Relaxed surfaces of CuCa17Mo6O35F (P1)

Miller indices refer to the conventional cell with roughly a = 9.3 Å, b = 9.4 Å, c = 11.0 Å, alpha = 89.8°, beta = 90.0°, gamma = 119.8°. A slab's termination, or an adsorbate's site, needn't be the most stable one. Unless it was free, the lattice is the bulk crystal's, which may come from another functional.

A (1-20) slab (51 Ca, 3 Cu, 3 F, 18 Mo and 105 O atoms), relaxed in r2SCAN with the first 69 atoms held:
180
Lattice="11.0024 0 0 -0.1038 16.1064 0 0 0 28.9979" pbc="T T F"
O 0.831 5.007 11.997
O 8.08 10.55 12.133
O 4.374 15.884 12.129
Ca 8.674 1.883 12.235
O 6.175 5.14 12.194
O 2.451 10.482 12.187
Ca 1.4 12.597 12.215
O 9.778 15.899 12.243
Ca 5.024 7.183 12.264
O 6.556 1.286 12.734
O 2.829 6.632 12.702
O 4.733 11.941 12.749
O 8.425 6.596 12.797
O 10.185 12.057 12.764
O 1.078 1.201 12.863
Ca 5.048 3.178 12.852
Ca 1.342 8.51 12.881
Ca 8.65 13.951 12.904
O 2.878 3.839 13.134
O 4.779 9.297 13.127
O 10.183 9.27 13.136
O 6.469 14.6 13.117
O 8.47 3.957 13.181
F 1.025 14.572 13.212
Mo 1.756 5.35 13.67
Mo 7.284 5.376 13.738
Mo 3.61 10.709 13.705
Mo 9.141 10.774 13.74
Mo 5.39 16.093 13.726
Mo 10.883 0.187 13.8
O 0.475 6.64 14.033
O 6.14 6.808 14.307
O 2.447 12.119 14.283
O 4.459 1.482 14.362
O 9.771 1.511 14.353
O 8.063 12.243 14.382
Ca 2.298 2.144 14.611
Ca 9.507 7.574 14.628
Ca 5.852 12.904 14.592
O 0.808 4.026 14.745
O 6.144 4.161 14.681
O 2.525 9.414 14.68
O 8.049 9.477 14.714
O 4.35 14.806 14.719
O 9.761 14.936 14.715
Ca 9.586 3.644 15.22
Ca 5.878 8.926 15.177
Ca 2.166 14.237 15.178
O 1.111 0.18 15.254
O 6.563 0.215 15.339
O 8.405 5.617 15.299
O 2.764 5.8 15.303
O 4.737 10.954 15.256
O 10.161 10.948 15.356
Cu 2.859 7.775 15.581
Ca 5 5.729 16.039
Ca 1.383 10.975 16.033
Ca 8.683 0.366 16.125
Ca 5.927 2.358 16.078
Ca 9.559 13.124 16.13
O 0.759 13.092 16.674
O 8.112 2.529 16.81
O 4.406 7.863 16.806
O 2.483 2.461 16.865
Ca 1.432 4.576 16.892
O 9.81 7.877 16.92
Ca 8.602 9.969 16.912
O 6.103 13.226 16.872
Ca 4.952 15.268 16.941
O 2.442 2.382 7.433
O 6.006 13.135 7.501
O 9.677 7.805 7.563
Ca 1.203 4.21 7.725
Ca 8.413 9.745 7.72
Ca 4.88 15.081 7.749
O 9.987 3.862 7.932
O 6.266 9.218 7.912
O 4.74 3.886 8.015
O 2.722 14.586 7.962
O 1.03 9.07 8.112
O 8.234 14.608 8.085
Ca 1.457 0.364 8.159
Ca 8.747 5.817 8.248
Ca 4.976 11.237 8.222
O 4.702 1.123 8.423
F 0.954 6.337 8.424
O 2.804 11.956 8.438
O 10.336 1.306 8.528
O 6.626 6.664 8.535
O 8.244 11.808 8.511
Mo 3.739 2.652 8.767
Mo 7.268 13.363 8.883
Mo 10.808 8.179 9.01
O 0.426 14.496 9.082
Mo 1.922 13.4 9.183
Mo 9.395 2.683 9.271
Mo 5.663 8.056 9.263
O 2.436 4.057 9.509
O 8.083 4.066 9.628
O 4.363 9.409 9.595
O 9.705 9.529 9.61
O 6.022 14.835 9.6
Ca 5.861 4.765 9.832
Ca 9.462 15.48 9.803
O 2.311 1.354 9.877
Ca 2.165 10.145 9.857
O 8.164 1.437 9.954
O 4.454 6.791 9.954
O 9.772 6.784 10.005
O 5.957 12.149 9.981
O 0.785 12.074 10.051
Ca 5.933 0.847 10.439
O 4.703 2.855 10.495
Ca 2.187 6.138 10.454
O 0.989 8.163 10.542
Ca 9.524 11.691 10.506
O 8.327 13.612 10.557
O 6.623 8.361 10.746
O 2.791 13.787 10.685
O 10.324 2.968 10.767
Cu 3.114 0.311 11.102
Ca 1.637 2.913 11.366
Ca 5.085 13.763 11.364
Ca 8.816 8.416 11.501
Ca 5.916 10.518 11.487
Ca 9.661 5.132 11.562
O 4.824 3.937 17.382
O 10.188 4.083 17.412
O 6.449 9.412 17.41
O 2.759 14.686 17.376
O 1.112 9.199 17.455
Ca 4.942 11.289 17.528
O 8.412 14.679 17.455
Ca 1.442 0.42 17.617
Ca 8.681 5.928 17.593
O 10.218 1.184 17.728
O 6.473 6.51 17.72
O 2.777 11.753 17.662
O 4.827 1.301 17.809
F 1.1 6.532 17.933
O 8.374 12.035 17.882
Mo 3.685 2.745 18.357
Mo 9.209 2.676 18.43
Mo 5.414 8.017 18.435
Mo 10.898 8.287 18.439
Mo 1.67 13.351 18.42
Mo 7.241 13.488 18.434
O 2.566 4.199 18.897
O 9.802 9.633 18.946
O 0.514 14.732 18.895
O 6.132 14.98 18.905
O 8.141 4.189 19.163
Ca 5.886 4.887 19.209
O 4.423 9.524 19.169
Ca 2.221 10.28 19.221
O 0.658 12.003 19.27
Ca 9.459 15.629 19.251
O 8.21 1.437 19.408
O 2.501 1.499 19.377
O 4.448 6.76 19.415
O 9.825 6.916 19.406
O 6.031 12.324 19.42
Ca 6.036 1.019 19.844
O 10.474 2.876 19.812
O 6.724 8.211 19.822
O 2.882 13.36 19.771
O 4.769 2.999 19.876
Ca 2.221 6.319 19.918
O 1.049 8.343 19.904
Ca 9.499 11.779 19.94
O 8.328 13.762 19.936
Ca 6.235 10.349 20.43
Ca 9.986 4.962 20.469
Ca 4.83 14.002 20.505
Cu 3.394 0.511 20.609
Ca 1.548 3.101 20.659
Ca 8.742 8.493 20.673
O 0.977 5.083 21.224
O 8.228 10.469 21.198
O 4.743 15.96 21.375

A (1-20) slab (51 Ca, 3 Cu, 3 F, 18 Mo and 105 O atoms), relaxed in r2SCAN with the first 84 atoms held:
180
Lattice="11.0024 0 0 -0.1038 16.1064 0 0 0 30.52" pbc="T T F"
Ca 5.878 8.926 12.026
Ca 2.166 14.237 12.027
O 1.111 0.18 12.103
Ca 9.586 3.644 12.069
O 8.405 5.617 12.147
O 4.737 10.954 12.104
O 6.563 0.215 12.187
O 2.764 5.8 12.152
O 10.161 10.948 12.205
Cu 2.859 7.775 12.429
Ca 5.927 2.358 12.926
Ca 5 5.729 12.888
Ca 1.383 10.975 12.882
Ca 8.683 0.366 12.973
Ca 9.559 13.124 12.979
O 0.759 13.092 13.523
O 2.483 2.461 13.714
O 8.112 2.529 13.659
Ca 1.432 4.576 13.741
O 4.406 7.863 13.655
O 6.103 13.226 13.72
O 9.81 7.877 13.769
Ca 8.602 9.969 13.761
Ca 4.952 15.268 13.79
O 2.757 14.717 14.228
O 4.764 3.92 14.275
O 10.216 4.036 14.29
O 6.484 9.371 14.26
O 8.353 14.681 14.324
Ca 1.374 0.489 14.408
Ca 8.682 5.93 14.43
O 1.006 9.286 14.389
Ca 4.976 11.264 14.378
O 6.5 6.579 14.643
O 10.215 1.249 14.662
O 4.811 1.276 14.653
F 1.057 6.55 14.739
O 2.806 11.924 14.66
O 8.398 12.042 14.707
Mo 3.642 2.688 15.231
Mo 1.684 13.435 15.196
Mo 9.173 2.753 15.267
Mo 5.421 8.071 15.253
Mo 10.811 8.272 15.326
Mo 7.212 13.462 15.264
O 0.403 14.725 15.559
O 2.479 4.097 15.809
O 6.068 14.893 15.833
O 8.095 4.221 15.908
O 4.387 9.567 15.888
O 9.699 9.596 15.879
Ca 5.884 4.883 16.118
Ca 2.226 10.229 16.137
O 2.557 1.392 16.206
O 8.08 1.455 16.24
O 4.381 6.785 16.246
O 9.793 6.914 16.241
O 6.072 12.246 16.208
Ca 9.435 15.659 16.154
O 0.736 12.111 16.271
Ca 5.91 0.905 16.703
Ca 2.197 6.215 16.704
Ca 9.514 11.73 16.747
O 4.768 2.933 16.782
O 1.039 8.266 16.78
O 8.333 13.702 16.825
O 2.692 13.885 16.829
O 10.193 2.927 16.882
O 6.491 8.301 16.865
Cu 2.787 15.861 17.107
Ca 1.415 2.954 17.56
Ca 5.855 10.443 17.604
Ca 4.928 13.814 17.565
Ca 9.591 5.103 17.657
Ca 8.611 8.451 17.651
O 0.791 5.071 18.2
O 8.04 10.614 18.337
O 4.334 15.948 18.333
Ca 8.634 1.947 18.439
O 6.135 5.204 18.398
O 2.411 10.546 18.391
Ca 1.36 12.661 18.419
O 9.738 15.963 18.446
Ca 4.984 7.247 18.467
O 9.999 2.87 7.834
O 6.348 8.402 7.762
Ca 5.789 10.383 8.346
Ca 1.087 2.95 8.41
Ca 9.547 4.866 8.465
Ca 8.318 8.5 8.562
O 0.679 5.053 8.931
Ca 8.62 1.732 9.02
O 6.198 5.1 9.05
Ca 5.047 7.139 9.046
O 2.408 10.466 9.046
O 9.806 15.823 9.113
O 7.852 10.623 9.182
O 6.242 1.155 9.299
Ca 1.259 12.365 9.279
O 2.829 6.63 9.52
O 8.469 6.536 9.613
O 4.678 11.909 9.6
O 10.128 12.044 9.582
O 1.149 1.133 9.699
Ca 5.045 3.219 9.713
O 2.871 3.814 9.841
Ca 1.414 8.514 9.785
Ca 8.782 13.902 9.783
O 10.165 9.301 9.873
O 4.703 9.25 9.998
F 1.05 14.47 10.01
O 6.622 14.733 9.992
O 8.343 3.836 10.094
Mo 1.779 5.408 10.464
Mo 3.605 10.704 10.545
Mo 10.887 0.176 10.619
Mo 7.244 5.357 10.59
Mo 9.131 10.78 10.59
Mo 5.568 16.104 10.643
O 0.542 6.72 10.919
O 4.499 1.471 11.15
O 9.751 1.49 11.143
O 6.135 6.806 11.116
O 2.396 12.114 11.152
O 8.091 12.297 11.273
O 4.32 14.878 11.279
Ca 5.868 12.857 11.35
Ca 2.307 2.169 11.469
O 0.831 4.014 11.542
O 6.072 4.151 11.53
Ca 9.55 7.55 11.506
O 2.486 9.412 11.542
O 8.087 9.417 11.555
O 9.781 14.914 11.566
O 2.796 6.708 18.855
O 4.868 12.098 18.933
O 6.489 1.365 18.964
O 8.51 6.705 18.987
O 1.02 1.357 19.051
O 10.183 12.068 19.074
F 1.555 14.838 19.097
Ca 5.047 3.323 19.16
O 2.862 3.782 19.169
Ca 1.42 8.578 19.164
O 8.458 4.019 19.341
O 4.791 9.429 19.342
Ca 8.782 14.08 19.3
O 10.193 9.392 19.385
O 6.618 14.905 19.678
Mo 8.979 10.827 19.843
Mo 5.333 0.098 19.857
Mo 1.775 5.383 19.91
Mo 7.284 5.469 19.987
Mo 3.562 10.871 19.998
Mo 10.899 0.311 20.067
O 0.611 6.747 20.409
O 6.268 7.004 20.444
O 2.583 12.416 20.351
O 9.669 1.494 20.643
O 8.007 12.213 20.566
O 4.512 1.499 20.676
O 10.443 14.734 20.675
Ca 2.275 2.325 20.766
O 0.758 4.041 20.828
Ca 9.555 7.591 20.798
Ca 5.77 13.025 20.792
O 6.172 4.371 20.945
O 2.489 9.662 20.931
O 4.409 14.948 20.989
O 8.355 9.645 21.128
Ca 9.661 3.736 21.212
O 3.013 5.414 21.23
Ca 2.132 14.512 21.151
O 1.231 0.423 21.409
O 8.493 5.662 21.437
Ca 6.019 9.165 21.359
O 4.766 11.116 21.406
Ca 4.945 5.984 22.091
Cu 3.359 8.624 22.134
O 4.851 7.975 22.851

A (110) slab (51 Ca, 3 Cu, 3 F, 18 Mo and 105 O atoms), relaxed in r2SCAN with the first 70 atoms held:
180
Lattice="11.0024 0 0 -0.0084 16.1313 0 0 0 29.1248" pbc="T T F"
O 0.935 3.959 11.78
Ca 9.735 3.47 12.021
O 8.574 5.507 12.11
Ca 6.031 8.815 12.071
O 6.644 0.121 12.223
F 1.201 0.218 12.201
O 2.982 5.525 12.235
O 4.915 10.851 12.161
O 10.318 10.872 12.18
Cu 2.995 13.736 12.274
Ca 8.826 0.255 12.893
Ca 5.152 5.605 12.949
Ca 9.642 13.007 12.92
Ca 6.028 2.241 12.971
Ca 2.402 7.645 12.981
Ca 1.478 11.026 12.967
O 8.239 2.384 13.65
O 9.875 7.733 13.659
O 4.563 7.755 13.68
O 6.275 13.106 13.744
O 2.623 2.359 13.807
Ca 8.787 9.839 13.781
Ca 5.135 15.145 13.829
Ca 1.559 4.446 13.938
O 0.611 12.95 14.026
O 2.899 14.469 14.13
O 4.912 3.78 14.34
O 10.337 3.87 14.296
O 6.666 9.23 14.3
O 8.54 14.556 14.291
Ca 1.576 0.324 14.41
Ca 8.778 5.707 14.38
O 1.214 9.173 14.372
Ca 5.159 11.143 14.426
O 10.36 1.068 14.61
O 4.908 1.112 14.717
O 6.66 6.435 14.653
O 1.181 6.59 14.664
O 2.964 11.796 14.689
O 8.56 11.897 14.673
Mo 10.987 7.905 15.084
Mo 9.317 2.551 15.244
Mo 3.786 2.552 15.318
Mo 5.597 7.94 15.294
Mo 1.891 13.27 15.327
Mo 7.42 13.317 15.27
O 9.969 9.371 15.813
O 8.224 4.038 15.892
O 4.557 9.438 15.923
O 6.28 14.737 15.862
O 0.943 14.859 15.948
O 2.701 4.039 15.964
Ca 9.722 15.461 16.046
Ca 6.054 4.711 16.142
O 8.256 1.263 16.231
O 9.986 6.745 16.195
Ca 2.373 10.118 16.193
O 6.311 12.09 16.237
O 2.627 1.344 16.264
O 4.582 6.653 16.264
O 0.967 11.984 16.45
Ca 6.071 0.71 16.742
Ca 9.767 11.496 16.691
O 4.955 2.745 16.832
O 8.606 13.533 16.78
O 10.359 2.766 16.85
Cu 3.035 5.63 16.945
O 6.676 8.146 16.893
F 1.233 8.243 16.871
O 3.014 13.55 16.906
O 10.128 2.897 7.778
O 6.437 8.262 7.811
O 2.805 13.683 7.878
Ca 9.544 4.852 8.401
Ca 8.444 8.429 8.513
Ca 5.89 10.219 8.454
Ca 2.337 15.658 8.468
Ca 1.106 3.049 8.586
Ca 4.816 13.808 8.61
O 9.871 15.731 8.956
Ca 8.775 1.727 9.077
O 6.286 4.983 9.089
Ca 5.152 7.034 9.121
O 8.021 10.549 9.126
O 4.394 15.962 9.127
O 2.611 10.441 9.157
Ca 1.54 12.495 9.231
O 0.567 5.085 9.32
O 6.624 1.235 9.642
O 2.902 6.528 9.61
O 8.536 6.487 9.596
O 10.299 11.96 9.593
O 1.197 1.101 9.659
O 4.922 11.859 9.662
Ca 8.774 13.764 9.722
Ca 5.162 3.092 9.8
Ca 1.56 8.503 9.814
O 10.311 9.177 9.822
O 2.912 3.79 9.919
O 6.658 14.57 9.855
O 8.495 3.796 10.068
O 4.795 9.154 10.106
O 1.131 14.641 10.091
Mo 10.91 15.959 10.405
Mo 9.309 10.697 10.546
Mo 7.356 5.255 10.616
Mo 5.606 16.108 10.603
Mo 1.913 5.337 10.657
Mo 3.715 10.656 10.669
O 9.945 1.321 11.099
O 6.252 6.698 11.163
O 8.232 12.194 11.238
O 4.55 1.454 11.287
O 0.904 6.862 11.302
O 2.661 12.156 11.272
Ca 9.687 7.432 11.392
Ca 2.345 2.095 11.544
O 8.256 9.329 11.528
Ca 6.054 12.811 11.494
O 4.609 14.698 11.527
O 9.877 14.828 11.5
O 6.232 4.055 11.578
O 2.538 9.462 11.62
Ca 8.844 8.197 17.539
Ca 1.519 2.819 17.609
Ca 9.495 4.914 17.626
Ca 5.172 13.532 17.592
Ca 5.851 10.267 17.683
Ca 2.294 15.664 17.658
O 8.156 10.349 18.202
O 4.534 15.741 18.158
O 6.393 5.08 18.441
O 10.086 15.812 18.387
Ca 8.844 1.733 18.511
O 2.755 10.45 18.466
Ca 5.228 7.069 18.552
Ca 1.576 12.446 18.655
O 0.428 4.528 18.811
O 2.919 6.376 18.785
O 6.656 1.081 18.988
O 8.769 6.547 18.985
O 10.299 11.911 19.008
O 1.494 1.127 19.071
O 5.131 11.892 19.05
Ca 5.32 3.141 19.18
Ca 1.697 8.479 19.165
Ca 8.893 13.876 19.22
O 3.058 3.788 19.334
O 8.592 3.794 19.363
O 5.003 9.157 19.443
O 10.427 9.279 19.358
O 6.718 14.616 19.455
O 1.415 14.665 19.54
Mo 9.096 10.619 19.706
Mo 5.383 15.974 19.742
Mo 1.783 5.161 19.786
Mo 0.064 16.062 19.957
Mo 7.434 5.286 20.153
Mo 3.77 10.688 20.192
O 10.257 1.522 20.406
O 0.942 6.667 20.447
O 4.589 1.285 20.515
O 6.519 6.846 20.518
O 8.171 12.013 20.469
O 2.92 12.269 20.518
Cu 3.04 14.397 20.483
Ca 9.755 7.459 20.731
Ca 2.475 2.058 20.863
O 6.382 4.124 20.948
O 2.718 9.481 20.939
Ca 6.004 12.814 20.858
O 10.1 14.934 20.894
Ca 10.143 3.734 20.953
O 8.468 9.435 20.999
O 4.758 14.791 21.06
Ca 6.243 8.957 21.243
O 1.454 4.177 21.31
O 8.794 5.477 21.424
O 5.075 10.841 21.527
F 1.315 0.34 21.619

A (001) slab (17 Ca, 1 Cu, 1 F, 6 Mo and 35 O atoms), relaxed in r2SCAN with the first 25 atoms held:
60
Lattice="9.2854 0 0 4.6285 8.1137 0 0 0 26.5844" pbc="T T F"
O 6.26 7.953 11.44
O 8.681 1.534 11.46
O 12.962 6.86 11.462
O 5.232 1.319 11.804
O 3.116 2.987 11.796
O 5.591 3.993 11.827
Ca 10.141 3.276 12.037
Ca 6.983 5.805 12.054
Ca 10.739 7.314 12.055
Mo 9.31 0.056 12.484
Ca 3.217 0.918 12.929
Ca 6.947 2.416 12.932
Ca 3.79 4.947 12.943
O 8.34 4.237 13.177
O 10.815 5.247 13.165
O 8.716 6.902 13.192
O 7.69 0.266 13.551
O 1.01 1.342 13.551
O 5.27 6.669 13.561
Mo 9.294 5.457 14.309
O 3.689 1.448 15.135
O 6.246 2.554 15.104
O 4.018 4.243 15.131
O 9.876 3.996 15.438
O 7.77 5.663 15.454
O 8.301 4.458 7.642
F 1.373 1.327 7.776
O 8.776 7.148 7.802
O 10.914 5.231 7.953
O 5.213 6.508 8.416
Ca 6.197 4.661 8.509
Ca 2.096 3.125 8.56
Mo 9.236 5.598 8.627
Ca 5.527 0.528 8.682
Ca 6.766 7.825 9.048
Ca 12.585 6.217 9.264
O 4.069 4.098 9.489
O 3.733 1.525 9.554
O 6.297 2.519 9.583
Cu 8.147 2.794 9.898
O 9.748 3.791 9.918
O 7.792 5.748 9.918
O 10.422 6.892 9.905
Mo 4.626 2.762 10.658
Ca 6.893 0.41 15.606
Ca 1.536 1.951 15.613
Ca 5.525 5.87 15.619
O 10.262 6.636 15.568
Mo 4.659 2.746 16.357
Ca 7.75 3.585 16.387
Ca 11.659 5.006 16.443
Ca 8.483 7.739 16.422
O 8.716 1.562 16.964
O 12.917 6.875 16.998
O 6.256 7.897 16.981
O 5.28 1.222 17.194
O 3.033 2.971 17.201
O 5.681 4.041 17.188
Mo 9.303 0.045 17.78
O 0.04 0.072 19.477

A (1-12) slab (51 Ca, 3 Cu, 3 F, 18 Mo and 105 O atoms), relaxed in r2SCAN with the first 60 atoms held:
180
Lattice="9.3411 0 0 0.224 19.5296 0 0 0 27.5298" pbc="T T F"
O 0.973 0.064 12.119
Ca 2.352 4.631 12.072
O 1.006 6.551 12.14
Ca 2.5 11.122 12.075
O 1.149 13.065 12.105
Ca 2.557 17.67 12.054
O 5.677 3.439 12.164
O 5.971 10.003 12.188
O 5.858 16.445 12.169
Ca 5.519 5.869 12.292
Ca 5.741 12.34 12.298
Ca 5.765 18.88 12.29
O 3.536 9.032 12.442
O 7.801 5.701 12.61
O 8.025 12.253 12.677
O 8.037 18.764 12.665
O 3.086 2.533 12.787
O 3.265 15.554 12.778
Ca 7.897 3.347 12.898
Ca 8.095 16.436 12.873
Ca 8.129 9.927 12.974
O 0.601 4.377 13.607
Mo 9.233 6.17 13.623
O 0.799 17.395 13.585
O 5.313 1.134 13.703
Mo 4.843 9.475 13.679
O 0.826 10.884 13.685
O 4.227 11.304 13.735
Mo 0.201 12.731 13.744
O 5.494 14.135 13.719
Mo 4.886 15.966 13.734
Mo 0.228 19.217 13.727
Mo 4.686 2.985 13.768
O 4.073 4.805 13.795
O 5.444 7.621 13.79
O 4.266 17.815 13.765
O 8.769 1.51 13.87
O 8.834 7.936 13.871
O 8.963 14.56 13.861
Ca 1.459 2.498 14.637
Ca 1.659 15.525 14.591
O 6.299 3.376 14.748
O 6.491 16.386 14.739
O 1.521 0.16 14.826
F 1.686 6.574 14.842
O 6.429 9.859 14.761
O 1.723 13.213 14.816
Cu 1.796 9.747 14.857
Ca 3.791 0.084 15.104
Ca 3.897 6.672 15.208
O 3.644 9.066 15.189
Ca 3.987 13.084 15.18
O 3.888 15.515 15.346
Ca 7.015 1.223 15.392
O 3.735 2.481 15.356
O 8.52 5.824 15.355
O 8.563 12.363 15.368
Ca 7.216 14.279 15.424
O 8.588 18.837 15.353
Ca 7.152 7.771 15.476
O 5.828 6.642 7.646
O 5.894 0.037 7.656
O 1.12 3.621 7.662
O 1.081 10.185 7.653
O 5.893 13.176 7.745
O 1.55 16.676 7.716
Ca 7.07 4.8 7.789
O 8.439 15.681 7.767
Ca 7.225 17.59 7.767
Ca 1.088 5.936 7.922
Ca 7.082 11.331 7.868
O 3.226 12.32 7.939
Ca 1.043 12.487 7.939
Ca 1.357 18.939 7.864
O 3.238 5.857 8.104
O 3.521 18.895 8.114
O 7.862 2.748 8.201
O 7.85 9.281 8.265
Ca 3.219 10.059 8.501
Ca 3.252 3.637 8.601
Ca 3.531 16.718 8.842
O 5.338 4.472 9.046
O 5.284 10.953 9.014
Mo 4.614 12.881 8.964
Mo 0.334 16.064 9.017
O 9.019 18.02 9.011
O 0.721 1.234 9.125
Mo 0.09 3.008 9.124
O 8.809 5.047 9.138
Mo 4.756 6.419 9.074
O 0.737 7.793 9.109
Mo 5.029 19.461 9.078
Mo 9.427 9.592 9.166
O 8.828 11.572 9.222
O 0.907 14.254 9.241
O 4.136 14.601 9.25
O 5.606 17.486 9.171
O 4.179 1.698 9.28
O 4.141 8.186 9.271
Ca 6.2 2.64 10.083
Ca 6.173 9.144 10.129
O 1.669 3.494 10.224
O 1.71 10.039 10.21
O 6.248 0.369 10.323
O 6.247 6.842 10.295
F 6.417 13.219 10.317
Cu 6.637 16.409 10.342
O 1.814 16.509 10.297
Ca 8.496 0.138 10.612
Ca 8.506 6.751 10.582
O 8.444 15.775 10.569
O 3.919 12.466 10.736
Ca 8.619 13.37 10.698
O 8.448 2.674 10.755
O 3.759 5.948 10.773
O 8.503 9.168 10.794
O 3.972 18.965 10.766
Ca 2.454 1.356 10.932
Ca 2.441 7.864 10.9
Ca 2.579 14.398 10.988
Ca 7.057 4.478 16.59
Ca 7.118 11.044 16.561
Ca 7.136 17.48 16.563
O 1.205 3.361 16.731
O 5.735 6.404 16.661
O 1.084 9.738 16.722
O 5.786 12.953 16.674
O 1.117 16.295 16.72
Ca 1.031 5.731 16.826
Ca 1.044 12.252 16.837
Ca 1.06 18.696 16.817
O 8.089 2.288 17.047
O 3.371 18.546 17.044
O 6.081 19.524 17.007
O 3.301 5.592 17.21
O 3.303 12.118 17.194
O 7.866 8.895 17.304
O 7.899 15.401 17.296
Ca 3.353 9.835 17.375
Ca 3.359 16.234 17.413
Ca 3.408 3.274 17.542
O 5.404 17.225 18.141
O 8.83 4.689 18.23
O 5.413 10.73 18.174
O 0.585 0.904 18.34
Mo 0.157 2.889 18.257
O 5.391 4.225 18.316
O 0.774 13.909 18.342
O 8.809 17.732 18.312
Mo 4.642 18.974 18.332
O 3.925 1.238 18.426
Mo 4.772 6.078 18.397
O 0.78 7.394 18.352
O 4.233 7.991 18.406
Mo 0.141 9.394 18.353
O 8.825 11.169 18.351
Mo 4.828 12.516 18.39
O 4.248 14.462 18.449
Mo 9.458 15.984 18.392
Ca 7.651 0.51 18.637
Ca 6.336 8.849 18.977
Ca 6.308 15.339 18.958
O 1.66 3.068 19.305
Cu 6.625 3.333 19.303
O 6.33 6.608 19.318
O 1.716 9.714 19.267
O 6.345 13.085 19.344
O 1.712 16.198 19.267
Ca 8.476 6.472 19.531
Ca 8.495 13.029 19.529
O 8.213 2.531 19.68
Ca 2.487 7.683 19.717
Ca 2.498 14.116 19.69
F 6.16 19.339 19.744
Ca 2.199 0.973 19.834
O 3.719 5.848 19.84
O 3.768 12.279 19.826
O 8.469 15.343 19.843
O 3.658 18.609 19.774
O 8.478 8.787 19.85
